Relaxed structures from a DFT study of bis(ethylcyclopentadienyl)ruthenium adsorbed on chlorinated monoclinic HfO2(-111), with 2.3 terminal Cl and 6.9 bridging Cl per nm²

They can include metastable forms and reference structures, such as a clean host or a free molecule. Learned potentials proposed many of the starting structures, and made any amorphous part.

A slab (C14Cl24H18Hf36O60Ru), relaxed in r2SCAN+rVV10 with the first 42 atoms held:
153
Lattice="11.8704 0 0 -4.9449 11.0328 0 0 0 32.5" pbc="T T F"
Cl 4.512 2.11 6
Cl -1.092 5.788 6.001
Cl 5.172 9.465 6
Cl -0.351 2.509 6.469
Cl 5.913 6.187 6.468
Cl 0.31 9.863 6.469
Cl 7.944 3.608 6.684
Cl 2.34 7.286 6.684
Cl -3.265 10.963 6.684
Cl 7.888 0.628 6.99
Cl 2.283 4.305 6.99
Cl -3.322 7.982 6.99
O 10.39 0.469 8.192
Hf 9.594 2.335 8.177
O 4.785 4.146 8.191
Hf 3.989 6.012 8.177
O -0.821 7.824 8.192
Hf -1.616 9.69 8.177
Hf 3.752 2.41 8.281
Hf -1.853 6.087 8.281
Hf 4.412 9.765 8.281
O 4.139 0.48 8.472
O -1.466 4.158 8.473
O 4.799 7.835 8.473
Hf 6.124 0.074 8.667
Hf 0.519 3.752 8.666
Hf 6.784 7.429 8.666
O 1.78 2.051 8.759
O 8.045 5.728 8.76
O 2.44 9.406 8.759
Hf 0.452 0.42 8.874
Hf 6.717 4.098 8.874
Hf 1.112 7.775 8.874
O 5.896 2.092 9.122
O 0.29 5.77 9.122
O 6.556 9.447 9.122
O -0.585 2.196 9.509
O 5.68 5.873 9.509
O 0.076 9.551 9.509
O 8.383 2.891 9.671
O 2.778 6.569 9.671
O -2.828 10.246 9.671
O 3.76 2.923 10.387
O -1.845 6.598 10.389
O 4.42 10.276 10.389
O 6.624 0.189 10.747
O 1.018 3.87 10.746
O 7.284 7.544 10.747
O 0.228 0.287 10.985
O 6.495 3.967 10.985
O 0.89 7.644 10.986
Hf 5.438 2.033 11.284
Hf -0.167 5.71 11.284
Hf 6.099 9.387 11.284
O -1.415 4.087 11.447
O 4.192 0.409 11.45
O 4.852 7.764 11.452
Hf -0.274 2.316 11.62
Hf 5.993 5.993 11.624
Hf 0.388 9.67 11.622
Hf 8.527 3.477 11.667
Hf 2.922 7.154 11.668
Hf -2.683 10.83 11.665
O 9.672 1.691 11.83
O 4.067 5.37 11.83
O -1.537 9.045 11.826
Hf 8.429 0.061 11.981
Hf 2.824 3.741 11.98
Hf -2.781 7.416 11.982
O 1.755 1.82 12.286
O 8.019 5.497 12.297
O 2.416 9.174 12.296
O 7.238 1.908 12.515
O 1.633 5.588 12.518
O -3.971 9.261 12.516
O 4.496 2.844 12.882
O -1.109 6.518 12.886
O 5.156 10.196 12.885
O -0.127 2.91 13.636
O 6.14 6.581 13.646
O 0.542 10.263 13.641
O -2.365 10.939 13.747
O 8.847 3.586 13.751
O 3.24 7.265 13.755
O 7.979 0.002 14.147
O 2.37 3.679 14.142
O -3.236 7.353 14.145
Hf 1.55 1.677 14.4
Hf 7.812 5.353 14.414
Hf 2.208 9.034 14.412
O 0.209 0.052 14.501
O 6.47 3.736 14.504
O 0.869 7.416 14.508
Hf 7.733 2.024 14.57
Hf 2.122 5.7 14.575
Hf -3.476 9.374 14.572
O 9.72 1.623 14.816
O 4.108 5.3 14.815
O -1.49 8.977 14.798
Hf 4.498 3.369 14.99
Hf -1.105 7.044 14.991
Hf 5.163 10.724 14.989
O 3.464 1.628 15.109
Hf -1.347 3.444 15.142
O -2.144 5.305 15.123
Hf 4.909 7.121 15.14
O 4.122 8.986 15.125
Hf -0.693 10.798 15.132
Cl 5.983 1.462 16.263
Cl 0.376 5.155 16.273
Cl 6.646 8.824 16.269
Cl 0.346 2.17 16.569
Cl 6.576 5.844 16.61
Cl 0.97 9.519 16.608
Cl 8.567 3.252 16.796
Cl 2.986 6.933 16.82
Cl -2.614 10.615 16.812
Cl 3.782 3.658 17.291
Cl -1.863 7.373 17.271
Cl 4.462 11.029 17.3
H 2.048 1.82 18.979
H 10.454 2.329 19.021
H -2.157 4.935 18.983
H -0.01 0.398 19.109
C -0.802 3.171 19.307
C -1.196 4.547 19.284
C -0.087 5.328 19.734
C 0.554 3.094 19.769
H -0.067 6.403 19.821
C 1.404 1.866 19.868
C 0.614 0.571 19.989
C 0.986 4.434 20.03
H -3.662 10.748 20.093
H 8.339 2.569 20.232
H 1.968 4.713 20.381
H 2.081 1.977 20.72
H 7.226 1.321 20.816
H -0.045 0.601 20.86
C 7.831 2.179 21.116
Ru -0.722 3.963 21.319
H 7.151 2.952 21.478
H 9.45 0.945 21.824
C 8.842 1.78 22.184
H 8.534 4.746 22.351
C 9.759 2.886 22.608
C 9.46 4.286 22.658
H 8.307 1.409 23.067
C -0.778 2.724 23.108
H -0.261 1.782 23.213
C -1.272 4.976 23.174
H -1.193 6.041 23.331
C -0.26 4.009 23.453
H 0.717 4.212 23.862

A slab (C14Cl24H18Hf36O60Ru), relaxed in r2SCAN+rVV10 with the first 42 atoms held:
153
Lattice="11.8704 0 0 -4.9449 11.0328 0 0 0 32.5" pbc="T T F"
Cl 4.512 2.11 6
Cl -1.092 5.788 6.001
Cl 5.172 9.465 6
Cl -0.351 2.509 6.469
Cl 5.913 6.187 6.468
Cl 0.31 9.863 6.469
Cl 7.944 3.608 6.684
Cl 2.34 7.286 6.684
Cl -3.265 10.963 6.684
Cl 7.888 0.628 6.99
Cl 2.283 4.305 6.99
Cl -3.322 7.982 6.99
O 10.39 0.469 8.192
Hf 9.594 2.335 8.177
O 4.785 4.146 8.191
Hf 3.989 6.012 8.177
O -0.821 7.824 8.192
Hf -1.616 9.69 8.177
Hf 3.752 2.41 8.281
Hf -1.853 6.087 8.281
Hf 4.412 9.765 8.281
O 4.139 0.48 8.472
O -1.466 4.158 8.473
O 4.799 7.835 8.473
Hf 6.124 0.074 8.667
Hf 0.519 3.752 8.666
Hf 6.784 7.429 8.666
O 1.78 2.051 8.759
O 8.045 5.728 8.76
O 2.44 9.406 8.759
Hf 0.452 0.42 8.874
Hf 6.717 4.098 8.874
Hf 1.112 7.775 8.874
O 5.896 2.092 9.122
O 0.29 5.77 9.122
O 6.556 9.447 9.122
O -0.585 2.196 9.509
O 5.68 5.873 9.509
O 0.076 9.551 9.509
O 8.383 2.891 9.671
O 2.778 6.569 9.671
O -2.828 10.246 9.671
O 3.76 2.921 10.389
O -1.845 6.599 10.388
O 4.419 10.277 10.389
O 6.624 0.19 10.748
O 1.019 3.868 10.747
O 7.284 7.546 10.747
O 0.23 0.29 10.985
O 6.494 3.965 10.985
O 0.89 7.645 10.985
Hf 5.44 2.032 11.284
Hf -0.167 5.71 11.284
Hf 6.097 9.388 11.284
O 4.851 7.765 11.449
O 4.192 0.409 11.451
O -1.413 4.087 11.451
Hf -0.273 2.315 11.622
Hf 5.993 5.993 11.619
Hf 0.388 9.671 11.624
Hf 8.528 3.476 11.667
Hf 2.922 7.155 11.667
Hf -2.682 10.833 11.667
O 9.672 1.691 11.828
O 4.067 5.369 11.829
O -1.538 9.047 11.83
Hf 8.43 0.061 11.984
Hf 2.824 3.74 11.98
Hf -2.781 7.417 11.98
O 1.755 1.82 12.296
O 8.021 5.497 12.292
O 2.414 9.175 12.298
O 7.238 1.907 12.519
O 1.632 5.586 12.515
O -3.972 9.265 12.516
O 4.497 2.843 12.885
O -1.109 6.521 12.884
O 5.157 10.199 12.884
O -0.121 2.907 13.642
O 6.143 6.586 13.634
O 0.536 10.259 13.646
O 3.238 7.262 13.749
O 8.844 3.585 13.75
O -2.363 10.942 13.752
O 7.974 0 14.149
O 2.372 3.679 14.145
O -3.233 7.358 14.144
Hf 1.547 1.679 14.412
Hf 7.813 5.356 14.408
Hf 2.207 9.032 14.415
O 0.209 0.062 14.505
O 6.473 3.735 14.51
O 0.865 7.413 14.507
Hf 7.733 2.021 14.576
Hf 2.126 5.7 14.571
Hf -3.478 9.38 14.568
O 9.718 1.622 14.804
O 4.113 5.301 14.811
O -1.495 8.978 14.818
Hf 4.5 3.369 14.988
Hf -1.107 7.047 14.993
Hf 5.16 10.724 14.996
O 3.463 1.63 15.12
Hf -1.354 3.443 15.136
O -2.142 5.306 15.114
Hf 4.917 7.12 15.13
O 4.126 8.981 15.111
Hf -0.693 10.799 15.142
Cl 5.983 1.473 16.275
Cl 0.378 5.144 16.267
Cl 6.648 8.834 16.26
Cl 0.31 2.165 16.607
Cl 6.598 5.866 16.591
Cl 0.973 9.525 16.611
Cl 8.593 3.254 16.81
Cl 2.97 6.939 16.797
Cl -2.618 10.616 16.819
Cl 3.773 3.675 17.288
Cl -1.828 7.335 17.295
Cl 4.429 11.013 17.285
H 5.165 7.683 18.415
H 6.26 4.142 18.702
H 8.722 5.158 19.234
H 7.576 8.618 19.247
H 2.548 8.785 19.334
C 5.482 7.827 19.436
C 6.663 4.379 19.675
H 3.123 6.358 19.753
H 5.014 1.793 19.918
C 6.744 8.331 19.874
C 7.962 4.904 19.958
H 1.251 7.938 20.189
H 3.933 4.011 20.299
C 2.285 8.282 20.267
C 3.238 7.114 20.536
C 4.663 7.56 20.579
Ru 6.456 6.316 20.661
C 4.643 2.07 20.907
C 5.959 4.201 20.908
H 3.648 1.636 21.028
C 4.603 3.593 21.055
H 2.34 9.023 21.066
C 6.714 8.382 21.301
C 8.073 5.047 21.375
H 2.98 6.626 21.48
H 5.306 1.621 21.649
C 5.435 7.911 21.733
H 8.934 5.419 21.909
H 7.517 8.717 21.94
H 4.188 3.865 22.03
C 6.842 4.614 21.958
H 5.102 7.83 22.757
H 6.61 4.597 23.013

A slab (C14Cl24H18Hf36O60Ru), relaxed in r2SCAN+rVV10 with the first 42 atoms held:
153
Lattice="11.8704 0 0 -4.9449 11.0328 0 0 0 32.5" pbc="T T F"
Cl 4.512 2.11 6
Cl -1.092 5.788 6.001
Cl 5.172 9.465 6
Cl -0.351 2.509 6.469
Cl 5.913 6.187 6.468
Cl 0.31 9.863 6.469
Cl 7.944 3.608 6.684
Cl 2.34 7.286 6.684
Cl -3.265 10.963 6.684
Cl 7.888 0.628 6.99
Cl 2.283 4.305 6.99
Cl -3.322 7.982 6.99
O 10.39 0.469 8.192
Hf 9.594 2.335 8.177
O 4.785 4.146 8.191
Hf 3.989 6.012 8.177
O -0.821 7.824 8.192
Hf -1.616 9.69 8.177
Hf 3.752 2.41 8.281
Hf -1.853 6.087 8.281
Hf 4.412 9.765 8.281
O 4.139 0.48 8.472
O -1.466 4.158 8.473
O 4.799 7.835 8.473
Hf 6.124 0.074 8.667
Hf 0.519 3.752 8.666
Hf 6.784 7.429 8.666
O 1.78 2.051 8.759
O 8.045 5.728 8.76
O 2.44 9.406 8.759
Hf 0.452 0.42 8.874
Hf 6.717 4.098 8.874
Hf 1.112 7.775 8.874
O 5.896 2.092 9.122
O 0.29 5.77 9.122
O 6.556 9.447 9.122
O -0.585 2.196 9.509
O 5.68 5.873 9.509
O 0.076 9.551 9.509
O 8.383 2.891 9.671
O 2.778 6.569 9.671
O -2.828 10.246 9.671
O 3.76 2.921 10.389
O -1.847 6.599 10.389
O 4.421 10.276 10.386
O 6.624 0.191 10.747
O 1.019 3.867 10.747
O 7.284 7.546 10.747
O 0.229 0.289 10.985
O 6.495 3.968 10.985
O 0.889 7.643 10.985
Hf 5.438 2.033 11.285
Hf -0.168 5.71 11.284
Hf 6.1 9.386 11.281
O 4.192 0.409 11.451
O -1.414 4.087 11.452
O 4.852 7.764 11.451
Hf -0.273 2.316 11.621
Hf 5.992 5.993 11.624
Hf 0.386 9.67 11.622
Hf 8.526 3.478 11.668
Hf 2.922 7.154 11.667
Hf -2.683 10.831 11.668
O 9.672 1.692 11.825
O 4.067 5.369 11.828
O -1.539 9.046 11.827
Hf 8.426 0.064 11.977
Hf 2.824 3.739 11.982
Hf -2.782 7.417 11.984
O 1.756 1.819 12.295
O 8.018 5.499 12.298
O 2.414 9.174 12.292
O 7.238 1.911 12.518
O 1.633 5.585 12.516
O -3.973 9.263 12.519
O 4.497 2.843 12.885
O -1.11 6.52 12.884
O 5.156 10.199 12.88
O -0.117 2.911 13.639
O 6.141 6.583 13.645
O 0.536 10.256 13.642
O 3.239 7.262 13.75
O 8.841 3.589 13.751
O -2.365 10.94 13.751
O 7.974 0 14.135
O 2.372 3.677 14.147
O -3.238 7.358 14.15
Hf 1.549 1.677 14.411
Hf 7.811 5.356 14.416
Hf 2.206 9.031 14.408
O 0.209 0.059 14.504
O 6.474 3.734 14.515
O 0.869 7.411 14.509
Hf 7.734 2.019 14.575
Hf 2.128 5.698 14.572
Hf -3.479 9.379 14.577
O 9.722 1.626 14.783
O 4.115 5.299 14.807
O -1.493 8.976 14.808
Hf 4.501 3.368 14.994
Hf -1.104 7.047 14.992
Hf 5.156 10.724 14.972
O 3.464 1.628 15.113
Hf -1.353 3.445 15.13
O -2.14 5.308 15.11
Hf 4.91 7.121 15.14
O 4.12 8.983 15.116
Hf -0.693 10.798 15.139
Cl 5.984 1.467 16.271
Cl 0.38 5.136 16.266
Cl 6.631 8.842 16.276
Cl 0.299 2.155 16.607
Cl 6.582 5.86 16.613
Cl 0.977 9.518 16.606
Cl 8.594 3.268 16.809
Cl 2.978 6.92 16.804
Cl -2.61 10.611 16.812
Cl 9.296 0.035 17.232
Cl 3.779 3.669 17.289
Cl -1.815 7.346 17.289
H 6.836 10.548 18.48
H 3.6 8.859 18.696
H 8.033 8.268 19.342
C 7.038 10.273 19.503
H 0.936 2.321 19.571
H 10.415 1.512 19.725
H 4.721 6.607 19.701
C 3.789 8.647 19.736
H 0.997 9.976 19.699
H 8.039 0.334 19.823
C 7.66 9.071 19.96
C 4.386 7.464 20.267
H -0.092 3.496 20.406
H 5.631 0.512 20.458
C 0.329 2.49 20.463
C 11.655 0.052 20.635
C 11.095 1.435 20.581
C 1.219 10.598 20.57
C 2.73 10.821 20.698
Ru 5.631 9.192 20.768
C 3.471 9.529 20.817
H 0.998 2.449 21.325
C 7.726 9.134 21.386
H 0.82 10.085 21.447
H 10.496 1.623 21.476
H 7.889 0.413 21.57
C 4.444 7.606 21.687
C 7.143 10.371 21.8
H -3.72 8.384 22.035
C 3.879 8.874 22.023
H 4.835 6.88 22.382
H 7.049 10.718 22.818
H 3.768 9.276 23.02

A slab (C14Cl24H18Hf36O60Ru), relaxed in r2SCAN+rVV10 with the first 42 atoms held:
153
Lattice="11.8704 0 0 -4.9449 11.0328 0 0 0 32.5" pbc="T T F"
Cl 4.512 2.11 6
Cl -1.092 5.788 6.001
Cl 5.172 9.465 6
Cl -0.351 2.509 6.469
Cl 5.913 6.187 6.468
Cl 0.31 9.863 6.469
Cl 7.944 3.608 6.684
Cl 2.34 7.286 6.684
Cl -3.265 10.963 6.684
Cl 7.888 0.628 6.99
Cl 2.283 4.305 6.99
Cl -3.322 7.982 6.99
O 10.39 0.469 8.192
Hf 9.594 2.335 8.177
O 4.785 4.146 8.191
Hf 3.989 6.012 8.177
O -0.821 7.824 8.192
Hf -1.616 9.69 8.177
Hf 3.752 2.41 8.281
Hf -1.853 6.087 8.281
Hf 4.412 9.765 8.281
O 4.139 0.48 8.472
O -1.466 4.158 8.473
O 4.799 7.835 8.473
Hf 6.124 0.074 8.667
Hf 0.519 3.752 8.666
Hf 6.784 7.429 8.666
O 1.78 2.051 8.759
O 8.045 5.728 8.76
O 2.44 9.406 8.759
Hf 0.452 0.42 8.874
Hf 6.717 4.098 8.874
Hf 1.112 7.775 8.874
O 5.896 2.092 9.122
O 0.29 5.77 9.122
O 6.556 9.447 9.122
O -0.585 2.196 9.509
O 5.68 5.873 9.509
O 0.076 9.551 9.509
O 8.383 2.891 9.671
O 2.778 6.569 9.671
O -2.828 10.246 9.671
O 3.76 2.921 10.388
O -1.846 6.599 10.389
O 4.42 10.276 10.388
O 6.624 0.189 10.748
O 1.019 3.868 10.747
O 7.284 7.545 10.747
O 0.23 0.288 10.985
O 6.495 3.967 10.985
O 0.89 7.644 10.985
Hf 5.438 2.032 11.284
Hf -0.167 5.71 11.284
Hf 6.099 9.387 11.284
O -1.413 4.087 11.45
O 4.192 0.409 11.452
O 4.852 7.764 11.451
Hf -0.272 2.314 11.62
Hf 5.992 5.993 11.622
Hf 0.388 9.67 11.623
Hf 8.528 3.477 11.666
Hf 2.922 7.155 11.667
Hf -2.682 10.831 11.667
O 9.672 1.691 11.827
O 4.067 5.369 11.829
O -1.538 9.046 11.829
Hf 8.43 0.061 11.981
Hf 2.825 3.739 11.982
Hf -2.782 7.417 11.982
O 1.756 1.818 12.294
O 8.019 5.498 12.295
O 2.415 9.175 12.297
O 7.239 1.908 12.515
O 1.633 5.586 12.517
O -3.972 9.263 12.518
O 4.497 2.843 12.884
O -1.108 6.521 12.885
O 5.157 10.198 12.884
O -0.121 2.904 13.638
O 6.141 6.583 13.643
O 0.536 10.258 13.644
O 8.845 3.586 13.747
O 3.239 7.263 13.751
O -2.365 10.939 13.752
O 7.975 0 14.145
O 2.371 3.678 14.146
O -3.236 7.356 14.146
Hf 1.549 1.677 14.41
Hf 7.811 5.355 14.411
Hf 2.206 9.033 14.413
O 0.208 0.058 14.511
O 6.473 3.736 14.507
O 0.868 7.415 14.509
Hf 7.733 2.022 14.569
Hf 2.126 5.7 14.571
Hf -3.479 9.377 14.575
O 9.719 1.621 14.803
O 4.111 5.3 14.81
O -1.494 8.977 14.814
Hf 4.499 3.369 14.994
Hf -1.106 7.045 14.993
Hf 5.159 10.724 14.992
O 3.463 1.628 15.115
Hf -1.352 3.444 15.129
O -2.144 5.306 15.113
Hf 4.911 7.12 15.138
O 4.122 8.983 15.116
Hf -0.694 10.798 15.14
Cl 5.984 1.467 16.262
Cl 0.375 5.146 16.256
Cl 6.643 8.824 16.271
Cl 0.32 2.175 16.602
Cl 6.579 5.846 16.605
Cl 0.974 9.523 16.611
Cl 8.593 3.254 16.797
Cl 2.984 6.932 16.815
Cl -2.621 10.615 16.814
Cl 3.786 3.663 17.291
Cl -1.835 7.335 17.289
Cl 4.434 11.022 17.287
H 7.363 1.759 18.783
H -1.456 4.389 18.78
H 10.954 1.708 19.1
H 7.659 4.553 19.106
H 0.395 6.057 19.126
H 1.027 4.402 19.236
H 5.944 4.525 19.457
C 0.358 5.13 19.703
C -1.073 4.592 19.787
C 7.266 1.873 19.852
C 6.937 4.462 19.922
C 10.87 2.005 20.134
H -1.728 5.36 20.207
H 7.094 6.576 20.365
C 7.09 3.112 20.55
C -1.151 3.347 20.609
H 2.479 10.793 20.578
H 0.748 5.338 20.701
C 7.303 0.809 20.803
C 7.118 5.621 20.892
H 10.973 0.047 21.216
Ru 8.964 2.169 21.175
C 10.874 1.121 21.255
H 8.074 5.542 21.414
H 6.327 5.637 21.645
C 7.022 2.796 21.946
C -1.241 3.279 22.038
C 7.154 1.382 22.102
C 10.726 1.91 22.435
H 6.89 3.506 22.747
H -1.35 4.126 22.699
H 7.137 0.844 23.036
H 10.696 1.539 23.448

A slab (C14Cl24H18Hf36O60Ru), relaxed in r2SCAN+rVV10 with the first 42 atoms held:
153
Lattice="11.8704 0 0 -4.9449 11.0328 0 0 0 32.5" pbc="T T F"
Cl 4.512 2.11 6
Cl -1.092 5.788 6.001
Cl 5.172 9.465 6
Cl -0.351 2.509 6.469
Cl 5.913 6.187 6.468
Cl 0.31 9.863 6.469
Cl 7.944 3.608 6.684
Cl 2.34 7.286 6.684
Cl -3.265 10.963 6.684
Cl 7.888 0.628 6.99
Cl 2.283 4.305 6.99
Cl -3.322 7.982 6.99
O 10.39 0.469 8.192
Hf 9.594 2.335 8.177
O 4.785 4.146 8.191
Hf 3.989 6.012 8.177
O -0.821 7.824 8.192
Hf -1.616 9.69 8.177
Hf 3.752 2.41 8.281
Hf -1.853 6.087 8.281
Hf 4.412 9.765 8.281
O 4.139 0.48 8.472
O -1.466 4.158 8.473
O 4.799 7.835 8.473
Hf 6.124 0.074 8.667
Hf 0.519 3.752 8.666
Hf 6.784 7.429 8.666
O 1.78 2.051 8.759
O 8.045 5.728 8.76
O 2.44 9.406 8.759
Hf 0.452 0.42 8.874
Hf 6.717 4.098 8.874
Hf 1.112 7.775 8.874
O 5.896 2.092 9.122
O 0.29 5.77 9.122
O 6.556 9.447 9.122
O -0.585 2.196 9.509
O 5.68 5.873 9.509
O 0.076 9.551 9.509
O 8.383 2.891 9.671
O 2.778 6.569 9.671
O -2.828 10.246 9.671
O 3.76 2.922 10.388
O -1.846 6.599 10.389
O 4.42 10.276 10.387
O 6.624 0.19 10.748
O 1.018 3.867 10.747
O 7.284 7.545 10.747
O 0.23 0.289 10.985
O 6.495 3.967 10.985
O 0.889 7.644 10.985
Hf 5.438 2.033 11.285
Hf -0.168 5.71 11.285
Hf 6.1 9.387 11.281
O 4.192 0.409 11.452
O -1.414 4.087 11.452
O 4.852 7.765 11.451
Hf -0.272 2.315 11.622
Hf 5.992 5.993 11.621
Hf 0.387 9.669 11.623
Hf 8.527 3.476 11.668
Hf 2.922 7.154 11.667
Hf -2.682 10.832 11.667
O 9.672 1.691 11.827
O 4.067 5.37 11.827
O -1.538 9.046 11.829
Hf 8.427 0.063 11.979
Hf 2.825 3.74 11.982
Hf -2.781 7.417 11.982
O 1.756 1.819 12.294
O 8.019 5.497 12.296
O 2.415 9.174 12.295
O 7.238 1.909 12.519
O 1.633 5.585 12.515
O -3.973 9.263 12.517
O 4.498 2.846 12.883
O -1.11 6.52 12.886
O 5.157 10.199 12.881
O -0.12 2.907 13.641
O 6.143 6.584 13.641
O 0.538 10.256 13.643
O 3.237 7.262 13.749
O -2.364 10.939 13.75
O 8.844 3.585 13.752
O 2.37 3.678 14.146
O -3.236 7.357 14.148
O 3.031 11.032 14.14
Hf 1.55 1.678 14.409
Hf 7.813 5.355 14.411
Hf 2.207 9.029 14.413
O 0.21 0.061 14.503
O 6.476 3.733 14.514
O 0.865 7.413 14.506
Hf 7.735 2.019 14.576
Hf 2.125 5.699 14.572
Hf -3.479 9.379 14.574
O 9.721 1.623 14.8
O 4.113 5.3 14.803
O -1.494 8.978 14.814
Hf 4.502 3.37 14.995
Hf -1.107 7.047 14.995
Hf 5.161 10.721 14.975
O 3.468 1.629 15.11
Hf -1.354 3.444 15.134
O -2.144 5.307 15.115
Hf 4.913 7.118 15.136
O 4.127 8.979 15.11
Hf -0.691 10.798 15.137
Cl 5.987 1.467 16.271
Cl 0.374 5.145 16.269
Cl 6.645 8.84 16.275
Cl 0.313 2.168 16.604
Cl 6.58 5.852 16.604
Cl 0.973 9.52 16.611
Cl 8.6 3.257 16.817
Cl 2.968 6.928 16.794
Cl -2.616 10.623 16.808
Cl 3.779 3.668 17.285
Cl -1.832 7.349 17.293
Cl 4.377 11.025 17.25
H 4.882 8.288 18.431
H 0.04 0.149 18.635
H 6.913 6.762 19.412
H 1.85 7.779 19.438
H -0.758 2.886 19.468
C 5.073 8.05 19.467
H 3.076 9.974 19.581
H -2.879 9.707 19.659
C -4.722 10.986 19.68
H 9.468 1.03 19.827
C 6.14 7.253 19.985
H 0.866 9.011 20.236
C -3.652 10.209 20.222
H 9.673 3.465 20.316
C 1.778 8.416 20.322
C 10.542 2.808 20.396
C 3.012 9.314 20.45
C 10.113 1.359 20.644
C 4.276 8.526 20.559
Ru 6.314 9.286 20.745
C 11.283 0.436 20.76
H -0.694 3.177 21.204
H 1.677 7.763 21.191
H 2.911 9.959 21.328
C 6.01 7.23 21.407
H 9.518 1.298 21.56
C -3.793 10.203 21.643
C 4.867 8.011 21.758
C 6.924 10.979 21.972
H 6.662 6.712 22.094
H -3.141 9.703 22.342
H 4.5 8.185 22.759
H 11.495 0.139 22.967

A slab (C14Cl24H18Hf36O60Ru), relaxed in r2SCAN+rVV10 with the first 42 atoms held:
153
Lattice="11.8704 0 0 -4.9449 11.0328 0 0 0 32.5" pbc="T T F"
Cl 4.512 2.11 6
Cl -1.092 5.788 6.001
Cl 5.172 9.465 6
Cl -0.351 2.509 6.469
Cl 5.913 6.187 6.468
Cl 0.31 9.863 6.469
Cl 7.944 3.608 6.684
Cl 2.34 7.286 6.684
Cl -3.265 10.963 6.684
Cl 7.888 0.628 6.99
Cl 2.283 4.305 6.99
Cl -3.322 7.982 6.99
O 10.39 0.469 8.192
Hf 9.594 2.335 8.177
O 4.785 4.146 8.191
Hf 3.989 6.012 8.177
O -0.821 7.824 8.192
Hf -1.616 9.69 8.177
Hf 3.752 2.41 8.281
Hf -1.853 6.087 8.281
Hf 4.412 9.765 8.281
O 4.139 0.48 8.472
O -1.466 4.158 8.473
O 4.799 7.835 8.473
Hf 6.124 0.074 8.667
Hf 0.519 3.752 8.666
Hf 6.784 7.429 8.666
O 1.78 2.051 8.759
O 8.045 5.728 8.76
O 2.44 9.406 8.759
Hf 0.452 0.42 8.874
Hf 6.717 4.098 8.874
Hf 1.112 7.775 8.874
O 5.896 2.092 9.122
O 0.29 5.77 9.122
O 6.556 9.447 9.122
O -0.585 2.196 9.509
O 5.68 5.873 9.509
O 0.076 9.551 9.509
O 8.383 2.891 9.671
O 2.778 6.569 9.671
O -2.828 10.246 9.671
O 3.76 2.921 10.388
O -1.845 6.598 10.388
O 4.419 10.276 10.388
O 6.624 0.19 10.748
O 1.019 3.868 10.747
O 7.284 7.545 10.747
O 0.229 0.289 10.985
O 6.495 3.966 10.985
O 0.89 7.644 10.985
Hf 5.439 2.032 11.283
Hf -0.166 5.71 11.284
Hf 6.098 9.387 11.283
O 4.193 0.409 11.451
O -1.413 4.087 11.452
O 4.852 7.765 11.451
Hf -0.273 2.315 11.622
Hf 5.993 5.993 11.622
Hf 0.387 9.671 11.623
Hf 8.528 3.477 11.668
Hf 2.922 7.155 11.667
Hf -2.682 10.833 11.666
O 9.672 1.692 11.828
O 4.067 5.369 11.827
O -1.538 9.047 11.829
Hf 8.429 0.062 11.982
Hf 2.824 3.74 11.98
Hf -2.781 7.416 11.981
O 1.755 1.819 12.295
O 8.021 5.497 12.294
O 2.415 9.175 12.296
O 7.238 1.909 12.519
O 1.633 5.587 12.518
O -3.972 9.264 12.514
O 4.498 2.845 12.883
O -1.107 6.522 12.884
O 5.156 10.198 12.883
O -0.121 2.907 13.641
O 6.144 6.582 13.64
O 0.537 10.259 13.644
O -2.364 10.94 13.749
O 8.843 3.586 13.752
O 3.239 7.262 13.751
O 7.974 0.001 14.145
O 2.372 3.679 14.142
O -3.233 7.357 14.144
Hf 1.547 1.678 14.412
Hf 7.812 5.356 14.412
Hf 2.207 9.032 14.413
O 0.208 0.062 14.503
O 6.474 3.736 14.511
O 0.87 7.413 14.512
Hf 7.732 2.022 14.575
Hf 2.13 5.699 14.573
Hf -3.477 9.38 14.566
O 9.717 1.624 14.804
O 4.115 5.3 14.807
O -1.493 8.977 14.813
Hf 4.499 3.367 14.985
Hf -1.105 7.046 14.991
Hf 5.159 10.725 14.99
O 3.465 1.626 15.107
Hf -1.353 3.443 15.136
O -2.142 5.307 15.114
Hf 4.914 7.121 15.135
O 4.123 8.983 15.112
Hf -0.693 10.797 15.14
Cl 5.98 1.476 16.274
Cl 0.381 5.144 16.264
Cl 6.644 8.831 16.251
Cl 0.306 2.164 16.607
Cl 6.585 5.858 16.605
Cl 0.978 9.525 16.61
Cl 8.594 3.259 16.814
Cl 2.996 6.935 16.816
Cl -2.622 10.617 16.811
Cl 3.729 3.66 17.27
Cl -1.824 7.335 17.29
Cl 4.414 11.023 17.276
H 5.26 8.504 18.71
H 7.973 8.642 18.839
H 5.389 4.841 19.131
H 8.085 5.046 19.098
H 2.973 8.628 19.357
C 5.857 8.604 19.603
C 7.284 8.689 19.668
H -1.517 5.29 19.863
C 6.029 4.987 19.988
C 7.456 5.082 19.974
H 3.26 7.053 20.104
C 2.956 8.084 20.304
H -1.894 6.907 20.446
H 1.926 8.079 20.662
C -1.571 5.912 20.759
Ru 6.625 6.934 20.771
C 5.331 8.694 20.931
C 7.648 8.836 21.042
H -0.564 5.986 21.174
C 5.595 5.1 21.344
C 7.915 5.257 21.32
C 3.887 8.731 21.322
H -3.217 8.935 21.423
H 3.591 9.778 21.464
H 4.573 5.059 21.689
C 9.335 5.329 21.785
C 6.448 8.833 21.816
H 9.665 4.319 22.058
C 6.755 5.268 22.161
H 3.773 8.248 22.297
H -2.5 5.918 22.706
H 6.385 8.929 22.89
H 6.766 5.38 23.235
